Relaxed structures from a DFT study of one Ne atom in fluorosilicate glass (SiOF) with 7% F (modelled as Si36F8O68)

They can include metastable forms, forms that only their symmetry keeps from distorting, and reference structures, such as a clean host or a free molecule. Many lattices were held, and may come from another functional. Learned potentials proposed many of the starting structures, and made any amorphous part.

A cell of the film with one added Ne (8 F, 1 Ne, 68 O and 36 Si atoms), relaxed in r2SCAN+rVV10:
113
Lattice="11.5914 -0.0916 -0.1831 -0.0939 12.4355 0.1593 -0.1826 0.161 11.8605" pbc="T T T"
O 5.007 0.037 -0.027
Si 0.82 7.518 0.243
O 2.027 8.606 0.238
O 10.649 0.764 0.311
F 5.891 7.183 0.263
Si 8.915 4.231 0.377
O 1.43 6.04 0.464
O 8.887 11.127 0.566
Si 10.427 11.592 0.58
Si 2.831 5.312 0.743
Si 7.422 10.517 0.742
O 7.8 3.222 0.966
O 7.519 8.968 1.204
Si 6.24 2.999 1.263
O 2.557 3.808 1.256
O 11.402 7.788 1.262
Si 5.505 0.065 1.518
O 9.493 5.125 1.585
Si 6.567 7.721 1.587
O 6.551 11.358 1.833
O 6.097 1.523 1.861
F 3.587 6.117 1.881
O 11.095 11.179 1.982
F 5.752 4.043 2.347
O 7.392 6.521 2.267
F 0.885 2.22 2.432
O 5.417 8.174 2.622
Si 2.137 3.16 2.667
O 4.173 12.269 2.692
Si 8.783 5.922 2.81
Si 11.22 7.688 2.869
O 3.365 2.276 3.212
O 9.753 7.13 3.227
Si 10.733 10.653 3.457
O 11.262 9.135 3.557
Si 3.691 0.782 3.722
O 1.729 4.322 3.685
O 0.766 6.802 3.662
O 9.142 10.85 3.742
O 8.572 4.973 4.103
Si 5.27 7.879 4.198
O 2.323 0.153 4.257
Si 0.95 5.448 4.525
F 5.314 6.327 4.495
O 3.873 8.451 4.738
O 11.106 4.785 4.776
O -0.102 11.567 4.8
O 6.818 11.741 4.767
O 4.793 0.822 4.906
O 6.516 8.58 4.955
Si 8.364 11.363 5.075
Si 9.604 4.434 5.241
O 9.456 2.833 5.342
Si 1.383 11.648 5.401
O 9.231 0.201 5.517
O 2.023 10.169 5.457
Si 5.527 12.021 5.702
O 1.833 5.774 5.833
Si 3.459 9.555 5.841
O 4.567 10.729 5.82
O 8.334 10.126 6.131
Si 9.608 1.549 6.306
Si 7.432 8.797 6.26
O 8.362 7.513 6.443
Ne 6.277 3.941 6.483
O 9.325 5.116 6.685
O 11.122 1.503 6.877
O 1.372 12.268 6.885
O 3.004 3.812 7.223
O 6.037 12.382 7.189
Si 2.207 5.213 7.289
O 3.361 8.865 7.29
O 8.557 1.702 7.507
Si 8.915 6.445 7.51
F 6.493 8.962 7.527
Si 0.717 0.783 7.8
O 4.377 1.648 7.882
F 0.856 4.943 8.092
O 3.058 6.34 8.069
Si 3.181 2.63 8.326
O 10.16 7.107 8.282
O 1.035 7.991 8.262
Si 5.482 0.58 8.361
O 1.811 1.789 8.424
Si 2.652 7.887 8.352
O 7.752 6.127 8.585
Si 11.267 8.045 8.95
Si 8.05 2.026 8.982
O 10.856 9.623 8.977
O -0.032 12.285 9.105
O 6.647 1.272 9.242
O 7.843 3.601 9.156
O 4.713 11.871 9.448
O 3.582 3.319 9.73
Si 7.312 5.028 9.671
O 5.701 4.99 9.799
O 3.115 8.306 9.836
Si 0.054 10.912 9.937
O 9.142 1.526 10.056
O 1.611 10.474 10.093
F 0.058 2.342 10.454
Si 4.516 4.271 10.635
O -0.116 7.685 10.677
Si 2.62 9.458 10.86
Si 4.952 11.39 10.968
Si 10.29 2.059 11.053
O 8.041 5.322 11.099
O 6.45 10.801 11.183
O 11.013 11.038 11.218
O 3.574 5.405 11.295
O 3.899 10.25 11.394
O 9.942 3.508 11.651
O 5.186 3.358 11.791

A cell of the film with one added Ne (8 F, 1 Ne, 68 O and 36 Si atoms), relaxed in r2SCAN+rVV10:
113
Lattice="11.5914 -0.0916 -0.1831 -0.0939 12.4355 0.1593 -0.1826 0.161 11.8605" pbc="T T T"
O 5.007 0.037 -0.013
O 2.03 8.599 0.246
O 10.659 0.766 0.306
F 5.901 7.193 0.271
Si 0.823 7.512 0.252
Si 8.918 4.234 0.385
O 1.432 6.035 0.48
O 8.891 11.134 0.569
Si 10.432 11.595 0.584
Si 2.835 5.311 0.758
Si 7.428 10.523 0.754
O 7.803 3.227 0.977
O 7.527 8.975 1.22
Si 6.242 3.005 1.269
O 2.567 3.807 1.271
O 11.403 7.787 1.269
Si 5.509 0.07 1.531
O 9.498 5.131 1.591
Si 6.574 7.727 1.597
O 6.56 11.368 1.845
O 6.096 1.53 1.87
F 3.589 6.121 1.895
O 11.098 11.19 1.989
F 5.748 4.051 2.348
O 7.397 6.525 2.276
F 0.886 2.225 2.446
O 5.423 8.179 2.631
Si 2.141 3.162 2.682
O 4.179 12.271 2.705
Si 8.788 5.924 2.817
Si 11.224 7.692 2.876
O 3.365 2.275 3.231
O 9.757 7.132 3.237
Si 10.735 10.659 3.463
O 11.264 9.141 3.559
Si 3.693 0.78 3.737
O 1.734 4.329 3.695
O 0.771 6.809 3.673
O 9.143 10.859 3.745
O 8.58 4.972 4.108
Si 5.269 7.88 4.206
O 2.325 0.146 4.267
Si 0.956 5.455 4.535
F 5.31 6.326 4.495
O 3.87 8.452 4.742
O 11.112 4.792 4.788
O -0.101 11.568 4.81
O 6.819 11.74 4.78
O 4.793 0.819 4.922
O 6.512 8.577 4.972
Si 8.367 11.365 5.082
Si 9.611 4.433 5.248
O 9.469 2.832 5.347
Si 1.384 11.646 5.413
O 9.234 0.2 5.53
O 2.022 10.167 5.475
Si 5.527 12.018 5.716
O 1.84 5.779 5.844
O 4.568 10.726 5.828
Si 3.46 9.552 5.851
O 8.343 10.121 6.13
Si 9.61 1.55 6.316
Si 7.438 8.796 6.268
O 8.367 7.511 6.449
O 9.323 5.113 6.693
O 11.121 1.503 6.896
O 1.371 12.27 6.896
O 3.001 3.808 7.23
O 6.036 12.377 7.203
Si 2.21 5.211 7.298
O 3.37 8.857 7.298
O 8.551 1.711 7.509
Si 8.919 6.443 7.517
F 6.51 8.969 7.542
Si 0.718 0.782 7.814
O 4.38 1.648 7.897
F 0.858 4.944 8.1
O 3.065 6.334 8.082
Si 3.182 2.629 8.337
O 10.167 7.103 8.286
O 1.043 7.984 8.272
Si 5.484 0.578 8.375
O 1.814 1.786 8.438
Si 2.661 7.882 8.362
O 7.757 6.131 8.594
Si 8.049 2.031 8.987
Si 11.275 8.037 8.958
O 10.866 9.616 8.986
Ne 8.39 11.193 8.966
O -0.028 12.281 9.118
O 7.832 3.605 9.158
O 6.65 1.27 9.254
O 4.714 11.87 9.463
O 3.583 3.326 9.738
Si 7.311 5.033 9.679
O 5.701 5.003 9.808
O 3.124 8.306 9.845
Si 0.06 10.906 9.947
O 9.148 1.538 10.056
O 1.617 10.471 10.103
F 0.064 2.356 10.456
Si 4.518 4.277 10.643
O -0.111 7.675 10.685
Si 2.625 9.454 10.87
Si 4.952 11.389 10.983
Si 10.297 2.065 11.055
O 8.043 5.322 11.106
O 6.449 10.801 11.199
O 11.016 11.03 11.228
O 3.577 5.408 11.309
O 3.9 10.248 11.409
O 9.945 3.511 11.659
O 5.194 3.36 11.793

A cell of the film with one added Ne (8 F, 1 Ne, 68 O and 36 Si atoms), relaxed in r2SCAN+rVV10:
113
Lattice="11.5914 -0.0916 -0.1831 -0.0939 12.4355 0.1593 -0.1826 0.161 11.8605" pbc="T T T"
O 5.003 0.036 -0.013
O 2.036 8.595 0.247
O 10.687 0.76 0.284
F 5.906 7.194 0.269
Si 0.822 7.515 0.252
Si 8.917 4.237 0.383
O 1.425 6.034 0.48
O 8.894 11.146 0.572
Si 10.439 11.594 0.584
Si 2.828 5.311 0.759
Si 7.431 10.531 0.751
O 7.789 3.242 0.967
O 7.529 8.981 1.215
Si 6.232 3.009 1.268
O 2.558 3.805 1.27
O 11.403 7.792 1.268
Si 5.508 0.071 1.53
O 9.498 5.129 1.591
Si 6.579 7.732 1.595
O 6.562 11.372 1.844
O 6.096 1.533 1.867
F 3.582 6.119 1.897
O 11.092 11.198 1.998
F 5.738 4.052 2.349
O 7.402 6.53 2.276
F 0.877 2.229 2.455
O 5.426 8.183 2.627
Ne 9.191 1.333 2.733
Si 2.137 3.162 2.683
O 4.179 12.272 2.706
Si 8.79 5.925 2.818
Si 11.226 7.693 2.875
O 3.362 2.274 3.227
O 9.761 7.132 3.238
Si 10.734 10.659 3.469
O 11.269 9.142 3.559
Si 3.692 0.781 3.737
O 1.739 4.33 3.697
O 0.774 6.81 3.669
O 9.143 10.844 3.761
O 8.582 4.971 4.108
Si 5.272 7.885 4.202
O 2.325 0.148 4.272
Si 0.957 5.457 4.533
F 5.313 6.331 4.492
O 3.872 8.456 4.739
O 11.113 4.792 4.784
O -0.101 11.569 4.815
O 6.822 11.745 4.782
O 4.794 0.821 4.921
O 6.514 8.582 4.968
Si 8.366 11.363 5.093
Si 9.613 4.433 5.247
O 9.474 2.832 5.351
Si 1.383 11.647 5.418
O 9.236 0.198 5.538
O 2.022 10.168 5.477
Si 5.528 12.02 5.716
O 1.838 5.784 5.843
O 4.569 10.728 5.83
Si 3.461 9.553 5.85
O 8.33 10.127 6.15
Si 9.61 1.55 6.321
Si 7.433 8.795 6.272
O 8.367 7.512 6.446
O 9.328 5.115 6.691
O 11.119 1.501 6.907
O 1.368 12.269 6.901
O 2.998 3.808 7.223
O 6.036 12.378 7.204
Si 2.208 5.211 7.296
O 3.37 8.855 7.296
O 8.546 1.715 7.509
Si 8.92 6.445 7.515
F 6.495 8.95 7.541
Si 0.719 0.782 7.822
O 4.383 1.653 7.897
F 0.855 4.942 8.096
O 3.062 6.333 8.082
Si 3.183 2.633 8.334
O 10.164 7.106 8.287
O 1.042 7.987 8.271
Si 5.483 0.578 8.375
O 1.817 1.786 8.439
Si 2.66 7.882 8.361
O 7.755 6.128 8.588
Si 8.046 2.03 8.989
Si 11.274 8.041 8.957
O 10.865 9.62 8.984
O -0.021 12.284 9.132
O 7.825 3.603 9.165
O 6.651 1.265 9.257
O 4.709 11.872 9.463
O 3.582 3.337 9.731
Si 7.312 5.037 9.68
O 5.703 5.01 9.819
O 3.125 8.302 9.843
Si 0.064 10.903 9.952
O 9.148 1.535 10.053
O 1.621 10.466 10.104
F 0.058 2.38 10.436
Si 4.514 4.283 10.643
O -0.11 7.681 10.684
Si 2.63 9.45 10.871
Si 10.301 2.067 11.046
Si 4.953 11.39 10.982
O 8.057 5.331 11.1
O 6.455 10.811 11.194
O 11.022 11.012 11.237
O 3.571 5.412 11.311
O 3.908 10.244 11.407
O 9.94 3.503 11.666
O 5.179 3.359 11.794

A cell of the film with one added Ne (8 F, 1 Ne, 68 O and 36 Si atoms), relaxed in r2SCAN+rVV10:
113
Lattice="11.5914 -0.0916 -0.1831 -0.0939 12.4355 0.1593 -0.1826 0.161 11.8605" pbc="T T T"
O 5.004 0.04 -0.014
O 2.029 8.599 0.247
O 10.66 0.766 0.307
F 5.909 7.2 0.27
Si 0.821 7.514 0.251
Si 8.916 4.234 0.383
O 1.43 6.035 0.474
O 8.892 11.136 0.575
Si 10.432 11.595 0.587
Si 2.834 5.314 0.755
Si 7.426 10.528 0.759
O 7.801 3.23 0.978
O 7.524 8.983 1.235
Si 6.24 3.009 1.27
O 2.568 3.809 1.269
O 11.402 7.786 1.269
Si 5.504 0.074 1.53
O 9.496 5.133 1.587
Si 6.575 7.731 1.602
O 6.558 11.375 1.847
O 6.091 1.535 1.871
F 3.586 6.125 1.891
O 11.099 11.19 1.991
F 5.747 4.057 2.347
O 7.398 6.528 2.279
F 0.887 2.229 2.445
O 5.419 8.175 2.634
Si 2.143 3.164 2.68
O 4.175 12.273 2.704
Si 8.789 5.925 2.817
Si 11.225 7.692 2.876
O 3.365 2.276 3.23
O 9.759 7.131 3.238
Si 10.736 10.658 3.464
O 11.265 9.141 3.559
Si 3.691 0.781 3.737
O 1.739 4.332 3.694
O 0.773 6.81 3.672
O 9.143 10.855 3.747
O 8.582 4.97 4.106
Si 5.269 7.878 4.21
O 2.324 0.148 4.27
Si 0.958 5.455 4.534
F 5.313 6.325 4.501
O 3.869 8.449 4.746
O 11.115 4.789 4.782
O -0.101 11.567 4.812
O 6.819 11.738 4.781
O 4.794 0.819 4.921
O 6.51 8.579 4.975
Si 8.367 11.363 5.084
Si 9.614 4.432 5.245
O 9.47 2.831 5.346
Si 1.383 11.645 5.415
O 9.235 0.2 5.527
O 2.021 10.166 5.475
Si 5.527 12.017 5.715
O 1.839 5.779 5.844
O 4.567 10.725 5.828
Si 3.459 9.551 5.852
O 8.342 10.122 6.135
Si 9.612 1.548 6.315
Si 7.438 8.796 6.271
O 8.367 7.51 6.446
O 9.33 5.113 6.689
O 11.122 1.501 6.896
O 1.371 12.268 6.898
O 3.004 3.81 7.229
O 6.035 12.374 7.203
Si 2.211 5.212 7.298
O 3.369 8.859 7.3
O 8.552 1.707 7.508
Si 8.922 6.442 7.513
F 6.511 8.961 7.547
Si 0.72 0.782 7.815
O 4.384 1.65 7.899
F 0.858 4.943 8.099
O 3.063 6.336 8.083
Si 3.184 2.631 8.337
O 10.168 7.104 8.283
O 1.042 7.988 8.272
Si 5.484 0.575 8.375
O 1.816 1.787 8.436
Si 2.659 7.884 8.363
O 7.758 6.122 8.587
Si 8.051 2.025 8.987
Si 11.273 8.042 8.956
O 10.865 9.621 8.982
O -0.026 12.285 9.123
O 7.831 3.598 9.16
O 6.655 1.261 9.255
O 4.712 11.87 9.464
O 3.581 3.327 9.738
Si 7.311 5.029 9.675
O 5.701 5.002 9.805
O 3.122 8.306 9.846
Si 0.06 10.908 9.948
O 9.152 1.532 10.054
O 1.616 10.471 10.106
Ne 8.342 8.523 10.373
F 0.066 2.357 10.458
Si 4.518 4.28 10.641
O -0.113 7.681 10.684
Si 2.625 9.454 10.873
Si 4.952 11.391 10.984
Si 10.298 2.064 11.055
O 8.043 5.322 11.102
O 6.45 10.805 11.201
O 11.014 11.029 11.229
O 3.577 5.412 11.307
O 3.902 10.248 11.41
O 9.942 3.51 11.658
O 5.194 3.364 11.792

A cell of the film with one added Ne (8 F, 1 Ne, 68 O and 36 Si atoms), relaxed in r2SCAN+rVV10:
113
Lattice="11.5914 -0.0916 -0.1831 -0.0939 12.4355 0.1593 -0.1826 0.161 11.8605" pbc="T T T"
O 4.999 0.011 -0.018
O 10.669 0.779 0.242
F 5.937 7.204 0.288
Si 0.852 7.471 0.263
O 2.097 8.515 0.265
Si 8.919 4.256 0.367
O 1.42 5.979 0.516
O 8.92 11.141 0.597
Si 10.456 11.617 0.595
Si 2.852 5.291 0.748
Si 7.452 10.539 0.779
O 7.807 3.266 0.992
Si 6.24 3.039 1.245
O 2.645 3.761 1.226
O 11.427 7.793 1.26
O 7.543 8.994 1.261
Si 5.509 0.086 1.521
O 9.528 5.151 1.562
Si 6.601 7.732 1.621
O 6.079 1.56 1.826
F 3.607 6.105 1.881
O 6.577 11.401 1.851
O 11.112 11.29 2.025
F 5.718 4.071 2.324
O 7.43 6.529 2.294
F 0.884 2.265 2.42
Si 2.16 3.177 2.646
O 5.44 8.168 2.651
O 4.186 12.294 2.705
Si 8.831 5.926 2.808
Si 11.246 7.726 2.868
O 9.794 7.136 3.235
O 3.335 2.275 3.27
O 11.26 9.186 3.524
Si 10.735 10.705 3.474
O 1.758 4.418 3.569
Si 3.688 0.777 3.75
O 0.815 6.887 3.689
O 9.142 10.887 3.752
O 8.646 4.955 4.09
Si 5.268 7.882 4.226
O 2.341 0.098 4.278
Si 1.014 5.501 4.491
F 5.298 6.331 4.529
O 3.862 8.467 4.734
O 11.18 4.828 4.768
O -0.108 11.577 4.849
O 6.812 11.738 4.786
O 4.792 0.824 4.933
O 6.505 8.577 5.002
Si 8.362 11.377 5.093
Si 9.687 4.441 5.233
O 9.585 2.836 5.343
Ne 1.217 2.473 5.401
Si 1.38 11.64 5.448
O 9.215 0.219 5.543
O 2.001 10.153 5.536
Si 5.521 12.017 5.722
O 1.94 5.763 5.784
O 4.552 10.733 5.829
Si 3.456 9.548 5.863
O 8.348 10.13 6.136
Si 9.596 1.564 6.337
Si 7.456 8.796 6.281
O 8.402 7.518 6.438
O 9.381 5.123 6.674
O 1.356 12.294 6.917
O 11.048 1.451 7.032
O 3.061 3.794 7.204
Si 2.265 5.195 7.249
O 6.037 12.357 7.21
O 3.408 8.837 7.303
O 8.462 1.8 7.449
Si 8.96 6.446 7.502
F 6.546 8.955 7.57
Si 0.718 0.778 7.87
O 4.382 1.614 7.927
F 0.885 4.923 8.002
O 3.09 6.314 8.068
Si 3.202 2.629 8.332
O 10.197 7.111 8.285
O 1.079 7.979 8.277
Si 5.491 0.543 8.391
O 1.814 1.818 8.432
Si 2.695 7.861 8.363
O 7.794 6.119 8.569
Si 8.028 2.042 8.966
Si 11.313 8.029 8.967
O 10.909 9.609 9.024
O 7.777 3.599 9.205
O 0.058 12.267 9.206
O 6.665 1.23 9.266
O 4.73 11.825 9.472
O 3.601 3.353 9.718
Si 7.306 5.061 9.673
O 5.693 5.078 9.779
O 3.172 8.267 9.845
O 9.192 1.547 9.963
Si 0.114 10.878 10.007
O 1.663 10.42 10.161
F 0.085 2.41 10.431
Si 4.527 4.324 10.611
O -0.064 7.643 10.687
Si 2.682 9.393 10.897
Si 10.306 2.084 10.998
Si 4.977 11.356 10.995
O 8.035 5.355 11.101
O 6.488 10.806 11.215
O 3.57 5.439 11.282
O 11.06 10.995 11.286
O 3.959 10.188 11.432
O 9.919 3.516 11.614
O 5.229 3.411 11.748

A cell of the film with one added Ne (8 F, 1 Ne, 68 O and 36 Si atoms), relaxed in r2SCAN+rVV10:
113
Lattice="11.5914 -0.0916 -0.1831 -0.0939 12.4355 0.1593 -0.1826 0.161 11.8605" pbc="T T T"
O 4.98 0.033 -0.018
Si 0.789 7.507 0.246
O 2.003 8.585 0.24
O 10.618 0.76 0.304
F 5.873 7.18 0.264
Si 8.89 4.231 0.38
O 1.39 6.025 0.473
O 8.861 11.122 0.567
Si 10.4 11.589 0.581
Si 7.396 10.515 0.749
Si 2.797 5.307 0.753
O 7.772 3.232 0.977
O 7.493 8.967 1.215
Si 6.212 3.004 1.273
O 2.534 3.801 1.265
O 11.374 7.787 1.266
Si 5.481 0.066 1.526
O 9.478 5.127 1.583
Si 6.545 7.716 1.591
O 6.53 11.361 1.84
O 6.073 1.525 1.863
F 3.546 6.118 1.891
O 11.067 11.184 1.986
O 7.374 6.516 2.267
F 0.86 2.216 2.444
F 5.719 4.04 2.362
O 5.391 8.16 2.625
Si 2.113 3.157 2.677
O 4.152 12.27 2.702
Si 8.765 5.918 2.81
Si 11.197 7.689 2.873
O 3.34 2.274 3.226
O 9.731 7.127 3.233
Si 10.707 10.655 3.461
O 11.236 9.137 3.558
Si 3.667 0.779 3.733
O 1.705 4.324 3.689
O 0.746 6.806 3.667
O 9.115 10.851 3.747
O 8.555 4.963 4.1
Si 5.239 7.867 4.201
O 2.299 0.147 4.263
Si 0.93 5.452 4.53
F 5.275 6.315 4.5
O 3.842 8.447 4.736
O 11.086 4.792 4.784
O -0.127 11.567 4.804
O 6.794 11.739 4.778
O 4.767 0.816 4.92
O 6.485 8.566 4.96
Si 8.339 11.358 5.084
Si 9.585 4.425 5.241
O 9.453 2.823 5.333
Si 1.356 11.645 5.408
O 9.21 0.189 5.534
O 1.995 10.166 5.467
Si 5.5 12.014 5.712
O 1.819 5.774 5.836
Si 3.432 9.548 5.843
O 4.541 10.721 5.821
Ne 6.329 3.495 5.897
O 8.308 10.113 6.131
Si 9.583 1.546 6.311
Si 7.406 8.784 6.26
O 8.336 7.499 6.44
O 9.295 5.101 6.686
O 11.089 1.499 6.903
O 1.341 12.269 6.89
O 2.985 3.806 7.224
O 6.007 12.368 7.201
Si 2.189 5.206 7.29
O 3.336 8.853 7.29
O 8.512 1.722 7.492
Si 8.891 6.433 7.509
F 6.47 8.95 7.53
Si 0.693 0.78 7.812
O 4.367 1.651 7.902
F 0.834 4.934 8.086
O 3.036 6.332 8.077
Si 3.163 2.628 8.335
O 10.136 7.101 8.277
O 1.013 7.982 8.272
Si 5.462 0.569 8.375
O 1.793 1.784 8.429
Si 2.631 7.879 8.357
O 7.73 6.117 8.586
Si 8.026 2.022 8.98
Si 11.241 8.036 8.953
O 10.832 9.616 8.981
O -0.046 12.28 9.12
O 7.79 3.591 9.169
O 6.639 1.242 9.256
O 4.681 11.866 9.461
O 3.555 3.326 9.737
Si 7.28 5.027 9.678
O 5.67 5.006 9.811
O 3.1 8.302 9.838
Si 0.032 10.902 9.944
O 9.146 1.532 10.027
O 1.586 10.459 10.101
F 0.057 2.349 10.477
Si 4.487 4.279 10.644
O -0.148 7.675 10.681
Si 2.597 9.445 10.867
Si 10.275 2.059 11.049
Si 4.921 11.383 10.98
O 8.017 5.322 11.101
O 6.42 10.797 11.192
O 10.989 11.027 11.226
O 3.54 5.409 11.305
O 3.869 10.244 11.41
O 9.911 3.504 11.649
O 5.162 3.366 11.799

A cell of the film with one added Ne (8 F, 1 Ne, 68 O and 36 Si atoms), relaxed in r2SCAN+rVV10:
113
Lattice="11.8931 -0.1358 -0.2051 -0.1372 11.8298 0.1637 -0.206 0.1629 12.0272" pbc="T T T"
F 10.087 0.4 0.021
O 5.885 3.298 0.053
O 11.099 3.77 0.199
Si 0.647 3.224 0.665
O 0.475 1.625 0.818
F 3.166 11.786 0.791
O 7.147 8.019 0.867
O 6.11 5.611 1.285
O 2.322 7.015 1.33
Si 5.581 4.085 1.428
O 3.993 4.047 1.774
O 1.307 3.887 1.963
Si 6.572 6.997 1.97
Si 3.347 11.436 2.316
O 4.253 10.103 2.426
O 6.407 3.362 2.613
O 5.269 7.665 2.641
F 9.886 2.133 2.809
Si 2.694 4.09 2.757
O 4.192 0.871 2.873
Si 2.067 6.964 2.921
O 1.909 11.152 2.962
O 11.643 0.318 3.091
O 7.711 6.729 3.092
O 0.491 7.159 3.217
Si 4.372 8.783 3.359
O 11.699 9.555 3.362
O 2.608 5.539 3.474
O 2.906 8.158 3.638
O 2.759 2.892 3.841
Si 10.56 1.194 3.885
Si 11.562 8.058 3.947
Si 0.583 11.065 3.862
O 10.011 7.643 4.008
Si 3.842 1.745 4.202
Si 6.539 3.021 4.173
O 7.621 1.869 4.412
Si 8.47 7.367 4.375
O 9.496 0.184 4.587
O 5.141 2.497 4.764
O 7.717 8.733 4.782
O 5.068 9.188 4.763
O 6.818 11.157 4.864
O 11.245 2.118 4.997
O 6.978 4.336 4.986
Si 7.997 0.487 5.123
O 3.313 0.746 5.331
Si 6.508 9.643 5.314
O 0.95 11.209 5.441
O 0.39 8.182 5.59
F 9.475 4.04 5.7
O 8.397 6.382 5.661
Si 8.133 4.831 5.986
Si 2.05 0.29 6.22
O 0.604 4.136 6.514
Si 0.074 2.607 6.59
O 7.939 0.625 6.727
O 1.324 1.607 6.783
F 6.44 9.553 6.893
Si 0.249 8.105 7.182
O 10.754 8.714 7.381
O 7.74 4.495 7.504
O 2.705 5.464 7.494
O 10.983 2.3 7.647
Si 1.1 5.18 7.63
O 0.251 6.546 7.576
O 2.474 11.263 7.609
F 11.3 11.198 7.793
O 1.479 8.829 7.938
O 5.21 4.745 8.148
Si 8.231 0.032 8.193
O 8.886 10.441 8.224
Si 10.416 9.968 8.326
Si 3.878 5.519 8.619
Si 2.301 10.05 8.63
Si 6.706 4.584 8.738
F 9.376 6.814 8.713
O 4.291 7.038 8.92
O 9.118 1.092 9.016
Si 10.41 2.05 9.117
O 0.858 4.515 9.093
O 3.766 9.549 9.058
O 6.737 11.655 9.202
O 7.136 5.874 9.634
O 6.771 3.264 9.667
Ne 2.997 1.556 9.755
O 9.97 3.457 9.788
O 10.861 9.683 9.848
Si 4.238 8.284 9.934
O 3.298 4.848 9.989
Si 8.522 6.62 10.029
O 1.504 10.51 9.96
O 11.45 1.292 10.116
Si 1.735 4.788 10.425
O 8.239 8.076 10.645
O 5.676 8.53 10.577
Si 6.419 11.641 10.789
Si 0.315 10.035 10.939
O 9.369 5.699 11.045
F 4.869 11.38 10.958
O 1.276 6.203 11.063
O 3.195 8.007 11.137
Si 6.908 2.831 11.231
Si 9.639 4.113 11.235
O 6.888 1.221 11.323
Si 7.015 8.81 11.414
O 1.466 3.608 11.462
O 7.223 10.416 11.492
Si 11.404 0.67 11.616
O 0.695 8.672 11.707
O 8.305 3.407 11.826
Si 1.82 7.521 11.817
O 0.03 11.174 12.044

A cell of the film with one added Ne (8 F, 1 Ne, 68 O and 36 Si atoms), relaxed in r2SCAN+rVV10:
113
Lattice="11.8931 -0.1358 -0.2051 -0.1372 11.8298 0.1637 -0.206 0.1629 12.0272" pbc="T T T"
F 10.079 0.398 0.024
O 5.889 3.297 0.054
O 11.104 3.769 0.192
Si 0.65 3.219 0.66
O 0.471 1.621 0.816
F 3.163 11.783 0.789
O 7.137 8.024 0.87
O 6.11 5.612 1.281
O 2.323 7.016 1.328
Si 5.583 4.086 1.428
O 3.995 4.049 1.772
O 1.31 3.882 1.958
Si 6.569 6.997 1.971
Ne 8.826 10.317 2.258
Si 3.346 11.433 2.313
O 4.251 10.099 2.421
O 6.409 3.367 2.614
O 5.265 7.66 2.647
F 9.882 2.125 2.803
Si 2.695 4.089 2.754
O 4.192 0.868 2.87
Si 2.064 6.963 2.919
O 1.909 11.149 2.961
O 11.645 0.318 3.092
O 7.709 6.729 3.091
O 0.487 7.159 3.211
Si 4.367 8.782 3.359
O 11.699 9.554 3.36
O 2.604 5.538 3.471
O 2.901 8.158 3.637
O 2.763 2.892 3.839
Si 10.559 1.193 3.883
Si 11.56 8.056 3.943
Si 0.584 11.063 3.863
O 10.007 7.646 4.005
Si 3.844 1.742 4.199
Si 6.541 3.022 4.174
O 7.626 1.872 4.411
Si 8.467 7.369 4.373
O 9.498 0.183 4.59
O 5.144 2.49 4.762
O 7.71 8.732 4.782
O 5.062 9.193 4.761
O 6.817 11.16 4.854
O 11.239 2.122 4.993
O 6.977 4.335 4.99
Si 7.997 0.487 5.119
O 3.313 0.743 5.327
Si 6.504 9.648 5.309
O 0.951 11.205 5.441
O 0.389 8.176 5.585
F 9.476 4.047 5.699
O 8.395 6.385 5.661
Si 8.133 4.834 5.987
Si 2.05 0.291 6.218
O 0.601 4.138 6.512
Si 0.071 2.61 6.585
O 7.933 0.621 6.723
O 1.321 1.61 6.773
F 6.436 9.565 6.888
Si 0.25 8.107 7.178
O 10.754 8.716 7.375
O 7.743 4.499 7.506
O 2.705 5.462 7.491
O 10.983 2.299 7.645
Si 1.099 5.181 7.629
O 0.253 6.549 7.578
O 2.472 11.27 7.612
F 11.297 11.199 7.794
O 1.48 8.833 7.93
O 5.212 4.748 8.147
Si 8.227 0.03 8.19
O 8.884 10.44 8.221
Si 10.414 9.967 8.323
Si 3.878 5.521 8.616
Si 2.299 10.052 8.629
Si 6.707 4.588 8.739
F 9.375 6.824 8.715
O 4.289 7.04 8.916
O 9.114 1.093 9.009
Si 10.406 2.05 9.113
O 0.857 4.516 9.092
O 3.764 9.551 9.057
O 6.735 11.653 9.2
O 7.136 5.878 9.635
O 6.773 3.267 9.668
O 9.968 3.457 9.782
O 10.857 9.677 9.845
Si 4.236 8.286 9.932
O 3.297 4.849 9.986
Si 8.522 6.623 10.031
O 1.499 10.507 9.959
O 11.441 1.289 10.116
Si 1.735 4.786 10.423
O 5.674 8.531 10.576
O 8.238 8.075 10.654
Si 6.419 11.643 10.788
Si 0.31 10.031 10.938
O 9.372 5.7 11.042
F 4.869 11.384 10.957
O 1.275 6.198 11.066
O 3.191 8.006 11.133
Si 6.912 2.832 11.231
Si 9.641 4.113 11.231
O 6.892 1.222 11.321
Si 7.011 8.811 11.415
O 1.469 3.6 11.456
O 7.222 10.417 11.49
Si 11.396 0.666 11.616
O 0.692 8.669 11.705
O 8.309 3.408 11.825
Si 1.818 7.519 11.816
O 0.02 11.169 12.042
